Relaxed surfaces of PtBi (P63/mmc)

Miller indices refer to the conventional cell with roughly a = 4.4 Å, c = 5.5 Å. A slab's termination, or an adsorbate's site, needn't be the most stable one. Unless it was free, the lattice is the bulk crystal's, which may come from another functional.

A (20-23) slab (32 Bi and 32 Pt atoms), relaxed in r2SCAN+rVV10:
64
Lattice="8.7161 0 0 2.179 15.8092 0 0 0 24.9959" pbc="T T F"
Bi 2.186 12.29 7.376
Bi 6.543 8.982 7.745
Bi 2.18 8.938 7.769
Bi 6.54 12.523 7.893
Pt 8.727 10.73 8.046
Pt 4.356 10.724 8.051
Pt 2.17 6.328 8.918
Pt 6.548 6.344 8.872
Pt 2.179 14.492 8.865
Bi 2.323 0.025 9.006
Bi 6.394 0.027 9.005
Bi 2.134 3.626 9.13
Bi 6.579 3.643 9.133
Pt 8.715 1.595 9.436
Pt 4.361 1.852 9.372
Pt 4.468 13.07 9.768
Pt 8.604 13.073 9.766
Bi 4.374 6.608 10.472
Bi 8.702 6.588 10.497
Pt 2.179 8.562 10.539
Pt 6.538 8.57 10.504
Bi 4.376 10.37 10.693
Bi 8.7 10.367 10.69
Pt 8.713 3.828 11.066
Pt 4.355 3.903 11.107
Bi 6.538 13.168 11.627
Bi 2.18 13.25 11.579
Pt 4.397 15.087 11.747
Pt 8.684 15.101 11.754
Bi 4.365 1.102 12.077
Bi 8.712 1.06 12.107
Pt 6.537 10.346 12.545
Pt 2.179 10.46 12.451
Bi 2.172 3.894 12.919
Bi 6.541 3.937 12.889
Pt 4.319 5.719 13.249
Pt 8.748 5.705 13.242
Bi 2.178 7.638 13.369
Bi 6.536 7.556 13.416
Pt 2.182 1.093 13.889
Pt 6.54 1.169 13.93
Bi 4.34 10.436 14.303
Bi 8.732 10.439 14.306
Pt 2.178 12.236 14.492
Pt 6.537 12.244 14.457
Bi 4.342 14.198 14.524
Bi 8.73 14.218 14.499
Pt 4.248 7.736 15.228
Pt 8.829 7.733 15.23
Pt 2.176 3.145 15.624
Pt 6.538 3.402 15.56
Bi 4.403 1.371 15.866
Bi 8.674 1.354 15.863
Bi 4.214 4.971 15.99
Bi 8.859 4.97 15.991
Pt 6.537 6.314 16.131
Pt 2.168 14.463 16.124
Pt 6.546 14.478 16.078
Pt 4.36 10.082 16.945
Pt 8.705 10.076 16.95
Bi 2.176 8.283 17.103
Bi 6.537 11.868 17.227
Bi 2.173 11.824 17.251
Bi 6.53 8.516 17.62

A (11-20) slab (14 Bi and 14 Pt atoms), relaxed in r2SCAN+rVV10:
28
Lattice="5.5166 0 0 0 7.5484 0 0 0 27.5342" pbc="T T F"
Bi 4.137 2.395 7.187
Bi 1.379 5.154 7.187
Pt 0 0 7.566
Pt 2.758 0 7.566
Pt 0 3.774 9.286
Pt 2.758 3.774 9.286
Bi 1.379 1.326 9.503
Bi 4.137 6.223 9.503
Pt 0 0 11.641
Pt 2.758 0 11.641
Bi 4.137 2.551 11.561
Bi 1.379 4.998 11.561
Bi 1.379 1.294 13.767
Pt 0 3.774 13.767
Pt 2.758 3.774 13.767
Bi 4.137 6.254 13.767
Pt 0 0 15.894
Pt 2.758 0 15.894
Bi 4.137 2.551 15.974
Bi 1.379 4.998 15.974
Bi 1.379 1.326 18.031
Bi 4.137 6.223 18.031
Pt 0 3.774 18.248
Pt 2.758 3.774 18.248
Pt 0 0 19.968
Pt 2.758 0 19.968
Bi 4.137 2.395 20.347
Bi 1.379 5.154 20.347

A (10-10) slab (8 Bi and 8 Pt atoms), relaxed in r2SCAN+rVV10:
16
Lattice="4.3581 0 0 0 5.5166 0 0 0 28.2987" pbc="T T F"
Bi 0 4.137 7.394
Pt 2.179 0.003 8.58
Pt 2.179 2.755 8.58
Bi 0 1.379 9.697
Bi 2.179 4.137 11.048
Pt 0 0.003 12.264
Pt 0 2.755 12.264
Bi 2.179 1.379 13.515
Bi 0 4.137 14.784
Pt 2.179 2.761 16.035
Pt 2.179 5.513 16.035
Bi 0 1.379 17.251
Bi 2.179 4.137 18.602
Pt 0 2.762 19.719
Pt 0 5.513 19.719
Bi 2.179 1.379 20.904

A (21-30) slab (16 Bi and 16 Pt atoms), relaxed in r2SCAN+rVV10:
32
Lattice="5.5166 0 0 0 11.5304 0 0 0 25.3966" pbc="T T F"
Bi 4.137 10.623 7.385
Bi 1.379 5.861 8.139
Pt 0.001 8.291 8.077
Pt 2.757 8.291 8.077
Bi 4.137 3.252 8.615
Pt 2.763 0.839 9.166
Pt 5.512 0.839 9.166
Bi 1.379 9.99 9.693
Bi 4.137 7.355 10.225
Pt 0.004 4.923 10.494
Pt 2.755 4.923 10.494
Bi 1.379 2.496 10.948
Bi 4.137 11.504 11.517
Pt 0.003 9.051 12.068
Pt 2.755 9.051 12.068
Bi 1.379 6.564 12.489
Bi 4.137 4.143 12.907
Pt 2.761 1.655 13.329
Pt 5.514 1.655 13.329
Bi 1.379 10.733 13.879
Bi 4.137 8.211 14.449
Pt 2.762 5.784 14.902
Pt 5.513 5.784 14.902
Bi 1.379 3.352 15.172
Bi 4.137 0.717 15.704
Pt 0.004 9.868 16.231
Pt 2.754 9.868 16.231
Bi 1.379 7.455 16.782
Pt 2.759 2.416 17.319
Pt 5.515 2.416 17.319
Bi 4.137 4.846 17.257
Bi 1.379 0.084 18.012

A (22-41) slab (40 Bi and 40 Pt atoms), relaxed in r2SCAN+rVV10:
80
Lattice="11.8626 0 0 -4.8032 14.3123 0 0 0 25.1487" pbc="T T F"
Bi 3.082 3.747 7.588
Pt 2.501 1.164 7.709
Bi 0.664 10.651 7.713
Bi 4.761 7.015 8.029
Bi 2.373 14.183 7.98
Pt 5.109 1.701 8.099
Pt 2.684 8.905 8.235
Bi 8.191 5.272 8.505
Bi 5.847 12.378 8.527
Pt 7.647 2.547 8.649
Pt 5.288 9.673 8.681
Bi 0.232 1.475 8.994
Bi -2.004 8.592 8.969
Pt 10.188 3.482 9.116
Pt 7.852 10.539 9.143
Pt 0.949 4.184 9.411
Pt -1.4 11.254 9.486
Bi 1.262 7.062 9.555
Bi -1.042 14.132 9.646
Pt 1.143 12.38 9.83
Pt 3.466 5.277 9.914
Bi 5.533 3.289 10.225
Pt 6.109 6.037 10.322
Bi 3.222 10.469 10.314
Pt 3.719 13.224 10.295
Bi 9.01 1.636 10.8
Bi 6.657 8.758 10.83
Pt 8.683 6.797 10.889
Pt 6.278 13.92 10.895
Bi -1.078 4.976 11.307
Bi -3.457 12.122 11.289
Pt 1.667 0.711 11.444
Pt -0.724 7.859 11.453
Bi 2.245 3.421 11.765
Bi -0.084 10.568 11.814
Pt 4.307 1.358 12.004
Pt 1.938 8.496 12
Bi 4.021 6.654 12.313
Bi 1.612 13.792 12.285
Pt 6.869 2.322 12.529
Pt 4.521 9.462 12.62
Bi 7.368 5.13 12.835
Bi 4.974 12.305 12.864
Pt 9.452 3.289 13.149
Pt 7.083 10.427 13.145
Bi -0.389 1.216 13.334
Bi -2.718 8.363 13.384
Pt 0.251 3.925 13.696
Pt -2.14 11.074 13.705
Bi 0.605 6.809 13.842
Bi -1.819 13.974 13.86
Bi 4.733 3.027 14.319
Pt 2.707 4.987 14.26
Bi 2.38 10.149 14.348
Pt 0.309 12.176 14.254
Bi 8.168 1.315 14.834
Pt 5.281 5.748 14.827
Bi 5.857 8.495 14.924
Pt 2.867 12.873 14.854
Pt 7.924 6.507 15.235
Pt 5.443 13.717 15.319
Bi 7.628 11.965 15.502
Bi 10.128 4.722 15.594
Pt 0.927 0.531 15.663
Pt -1.422 7.601 15.738
Pt 3.538 1.246 16.006
Pt 1.202 8.303 16.033
Bi 1.531 3.193 16.18
Bi -0.705 10.309 16.155
Pt 6.102 2.111 16.468
Pt 3.743 9.237 16.5
Bi 3.198 6.512 16.643
Bi 0.739 13.719 16.622
Pt 8.705 2.879 16.914
Bi 6.629 4.769 17.12
Pt 6.281 10.083 17.05
Bi 4.213 11.914 17.169
Bi 10.726 1.133 17.435
Pt -2.974 10.62 17.439
Bi 8.307 8.038 17.56

A (31-41) slab (20 Bi and 20 Pt atoms), relaxed in r2SCAN+rVV10 with the first 17 atoms held:
40
Lattice="7.0303 0 0 -2.4252 12.5499 0 0 0 25.6013" pbc="T T F"
Pt 2.441 8.649 10.744
Bi 2.709 5.825 11.172
Bi 1.896 2.185 11.344
Pt 4.605 10.28 11.258
Pt -0.261 11.911 11.772
Bi 0.008 9.086 12.201
Pt 4.329 0.991 12.286
Bi -0.806 5.446 12.372
Pt 6.493 2.622 12.801
Bi 4.337 12.348 13.229
Pt 1.627 4.253 13.315
Bi 3.523 8.708 13.401
Pt 3.792 5.883 13.829
Bi 4.06 3.059 14.258
Pt -1.074 7.514 14.343
Bi 0.821 11.969 14.429
Pt 1.09 9.145 14.857
Bi 3.417 2.06 7.252
Bi 0.488 4.916 8.343
Pt 5.503 0.653 8.492
Bi -1.885 11.454 8.663
Pt 0.736 2.208 8.782
Pt 2.702 0.299 9.102
Pt 2.934 3.885 9.228
Bi 4.849 8.147 9.334
Pt 5.12 5.415 9.763
Bi 5.399 2.698 10.179
Pt 0.277 7.023 10.297
Bi 2.144 11.362 10.341
Bi 1.426 6.422 15.331
Pt 3.24 10.773 15.317
Bi 0.525 2.56 15.431
Pt -1.588 12.355 15.828
Pt 2.954 1.432 16.347
Bi -1.322 9.622 16.252
Bi 4.866 5.974 16.543
Pt 5.096 3.14 16.78
Pt 0.292 4.688 17.02
Bi 5.399 0.341 17.2
Bi 2.617 3.616 18.01

A (10-11) slab (20 Bi and 20 Pt atoms), relaxed in r2SCAN+rVV10:
40
Lattice="7.0303 0 0 -2.7016 8.2869 0 0 0 30.0348" pbc="T T F"
Pt 4.025 8.156 7.917
Bi 3.049 3.284 8.495
Bi 1.57 7.421 8.486
Pt 2.003 0.717 8.98
Bi -0.376 2.293 9.005
Pt 0.702 4.783 8.984
Bi -1.678 6.159 9.022
Pt 4.271 1.457 10.336
Pt 2.967 5.499 10.343
Bi 1.894 0.627 11.71
Pt -0.508 2.117 11.839
Bi 0.565 4.764 11.75
Pt -1.853 6.288 11.845
Bi 2.692 7.755 12.068
Bi 4.07 3.625 12.152
Pt 1.626 2.811 13.523
Pt 0.274 6.978 13.521
Bi 6.205 2.017 14.702
Bi 4.861 6.172 14.702
Pt 2.455 7.667 14.985
Pt 3.777 3.532 15.05
Bi 2.729 0.895 15.333
Bi 1.371 5.027 15.332
Pt 0.277 0.101 16.511
Pt -1.072 4.222 16.514
Bi 2.162 7.574 17.882
Bi 3.54 3.444 17.967
Pt 2.412 0.795 18.195
Pt 1.055 4.911 18.189
Bi 0.009 2.285 18.325
Bi -1.363 6.435 18.284
Pt 4.663 1.455 19.698
Pt 3.266 5.7 19.692
Bi 2.28 0.619 21.029
Bi 0.88 5.041 21.013
Pt -0.1 2.195 21.055
Pt -1.5 6.416 21.051
Bi 4.663 3.779 21.548
Bi 3.183 7.915 21.54
Pt 2.208 3.043 22.118

A (21-31) slab (16 Bi and 16 Pt atoms), relaxed in r2SCAN+rVV10 with the first 13 atoms held:
32
Lattice="7.0303 0 0 0.2764 9.3453 0 0 0 25.7389" pbc="T T F"
Pt 0.276 6.297 10.798
Bi 1.896 1.37 11.373
Pt 2.441 7.861 11.488
Bi 2.709 5.007 11.603
Pt 4.329 0.08 12.179
Bi 6.225 4.499 12.754
Pt 6.493 1.644 12.869
Bi 7.038 8.135 12.985
Pt 1.627 3.208 13.56
Bi 3.523 7.627 14.135
Pt 3.792 4.773 14.251
Bi 4.06 1.918 14.366
Pt 5.956 6.337 14.941
Bi 3.321 1.235 7.57
Pt 5.638 0.022 8.429
Bi 0.527 4.346 8.656
Bi 1.352 8.058 8.775
Pt 0.851 1.532 8.862
Pt 2.975 3.23 9.457
Bi 4.804 7.491 9.964
Pt 5.146 4.712 10.13
Bi 5.412 1.958 10.258
Bi 0.578 1.317 15.461
Pt 1.096 7.941 15.638
Bi 1.4 5.183 15.721
Pt 3.342 9.335 16.299
Pt 3.231 3.596 16.849
Pt 5.222 1.724 16.908
Bi 5.795 8.349 17.158
Pt 0.459 3.164 17.376
Bi 5.415 4.923 17.365
Bi 2.546 1.602 18.448

A (20-21) slab (28 Bi and 28 Pt atoms), relaxed in r2SCAN+rVV10:
56
Lattice="8.7161 0 0 2.179 11.6608 0 0 0 26.9586" pbc="T T F"
Bi 2.162 4.213 7.556
Bi 6.554 4.22 7.553
Pt 2.166 11.555 7.975
Pt 4.36 2.589 8.355
Pt 8.711 2.55 8.362
Bi 2.31 0.843 8.836
Bi 6.408 0.856 8.886
Pt 4.354 5.206 9.066
Pt 8.72 5.178 9.09
Bi 2.173 9.198 9.1
Bi 6.542 9.357 9.137
Pt 4.396 7.741 9.958
Pt 8.677 7.728 9.966
Bi 2.183 6.052 10.614
Bi 6.532 6.063 10.602
Pt 4.417 10.378 10.768
Pt 8.66 10.375 10.784
Bi 8.718 3.065 11.038
Bi 4.358 3.091 11.067
Pt 2.166 1.364 11.647
Pt 6.552 1.375 11.71
Bi 2.175 11.277 12.354
Bi 6.542 11.345 12.422
Pt 2.177 3.983 12.64
Pt 6.543 4.003 12.645
Bi 4.365 8.311 12.714
Bi 8.708 8.307 12.723
Pt 2.182 6.603 13.472
Pt 6.534 6.613 13.486
Bi 4.351 4.905 14.245
Bi 8.725 4.909 14.236
Pt 2.173 9.213 14.314
Pt 6.539 9.232 14.319
Bi 2.174 1.871 14.537
Bi 6.541 1.938 14.605
Pt 8.701 0.18 15.248
Pt 4.371 0.191 15.311
Bi 4.358 10.125 15.892
Bi 8.714 10.151 15.92
Pt 4.299 2.838 16.191
Pt 8.773 2.841 16.175
Bi 6.533 7.164 16.344
Bi 2.184 7.152 16.356
Pt 4.32 5.475 17
Pt 8.755 5.488 16.993
Bi 2.174 3.858 17.822
Bi 6.543 4.018 17.859
Pt 4.362 8.01 17.893
Pt 8.712 8.038 17.869
Bi 4.227 0.711 18.122
Bi 8.845 0.698 18.073
Pt 4.356 10.627 18.603
Pt 8.721 10.665 18.597
Pt 6.55 1.66 18.984
Bi 2.162 8.996 19.406
Bi 6.554 9.003 19.403

A (22-41) slab (20 Bi and 20 Pt atoms), relaxed in r2SCAN+rVV10 with the first 16 atoms held:
40
Lattice="7.5484 0 0 3.7742 11.2462 0 0 0 24.8815" pbc="T T F"
Pt 3.774 7.696 10.437
Bi 8.806 9.049 10.704
Pt 3.774 10.402 10.971
Bi 2.516 0.509 11.238
Pt 7.548 1.862 11.505
Bi 5.032 3.215 11.773
Pt 7.548 4.568 12.04
Bi 2.516 5.921 12.307
Pt 7.548 7.274 12.574
Bi 5.032 8.627 12.842
Pt 7.548 9.98 13.109
Bi 6.29 0.086 13.376
Pt 3.774 1.439 13.643
Bi 1.258 2.792 13.91
Pt 3.774 4.145 14.178
Bi 6.29 5.498 14.445
Bi 5.002 4.146 7.556
Pt 7.223 2.729 7.755
Pt 7.554 5.388 8.103
Bi 2.397 6.803 8.058
Bi 5.084 9.435 8.517
Pt 7.493 8.064 8.576
Bi 6.232 0.631 8.958
Pt 7.461 10.775 9.011
Pt 3.946 2.231 9.395
Bi 1.358 3.523 9.664
Pt 3.728 4.984 9.893
Bi 6.204 6.31 10.245
Pt 3.84 6.811 14.824
Bi 8.978 8.209 14.845
Pt 3.936 9.578 15.253
Bi 6.271 11.126 15.603
Pt 7.379 1.08 15.707
Bi 5.016 2.486 16.14
Pt 7.542 3.77 16.108
Bi 2.436 5.06 16.631
Pt 7.631 6.498 16.551
Pt 7.608 9.203 16.898
Bi 5.178 7.818 17.132
Bi 9.949 10.492 17.406

A (21-31) slab (32 Bi and 32 Pt atoms), relaxed in r2SCAN+rVV10:
64
Lattice="9.3494 0 0 -0.4157 14.0545 0 0 0 25.5087" pbc="T T F"
Pt 8.741 13.921 7.754
Bi 4.163 5.333 7.941
Bi 3.984 12.329 7.874
Bi 7.764 11.49 8.022
Bi 8.067 4.589 8.178
Pt 1.242 12.012 8.225
Pt 1.398 5.005 8.353
Pt 2.896 9.948 8.827
Pt 3.125 2.942 8.851
Bi 7.324 1.221 9.054
Bi 7.155 8.079 9.103
Bi 1.532 7.527 9.27
Bi 1.839 0.492 9.386
Pt 4.607 0.706 9.382
Pt 4.357 7.713 9.452
Pt 5.914 12.641 9.912
Pt 6.142 5.631 9.994
Pt 7.51 10.498 10.641
Bi 0.967 10.852 10.633
Pt 7.742 3.499 10.735
Bi 1.2 3.792 10.715
Bi 4.72 10.154 10.824
Bi 4.925 3.149 10.876
Pt 9.029 8.333 11.295
Pt 9.235 1.316 11.363
Bi 4.101 13.646 11.948
Pt 1.487 6.344 11.959
Bi 4.301 6.606 12.006
Pt 1.276 13.358 11.976
Bi 7.72 12.94 12.123
Bi 7.95 5.921 12.199
Pt 2.837 11.161 12.723
Pt 3.05 4.154 12.786
Bi 7.286 9.394 13.31
Bi 7.516 2.375 13.386
Pt 4.611 1.958 13.532
Bi 1.586 8.709 13.503
Bi 1.785 1.67 13.56
Pt 4.4 8.972 13.55
Pt 6 14 14.146
Pt 6.206 6.983 14.214
Bi 0.961 12.166 14.632
Bi 1.167 5.162 14.684
Bi 4.686 11.524 14.793
Pt 7.494 11.817 14.773
Bi 4.919 4.463 14.876
Pt 7.726 4.818 14.867
Pt -0.256 9.685 15.515
Pt -0.027 2.674 15.597
Pt 1.695 0.555 16.126
Bi 4.463 0.77 16.123
Pt 1.529 7.603 16.057
Bi 4.354 7.788 16.238
Bi 8.081 7.237 16.406
Bi 8.327 0.04 16.455
Pt 2.99 5.368 16.682
Pt 2.761 12.374 16.657
Pt 4.489 10.31 17.156
Pt 4.644 3.304 17.284
Bi 7.169 10.726 17.331
Bi 7.472 3.825 17.487
Bi 1.903 2.987 17.635
Bi 1.723 9.983 17.568
Pt 6.495 1.394 17.755
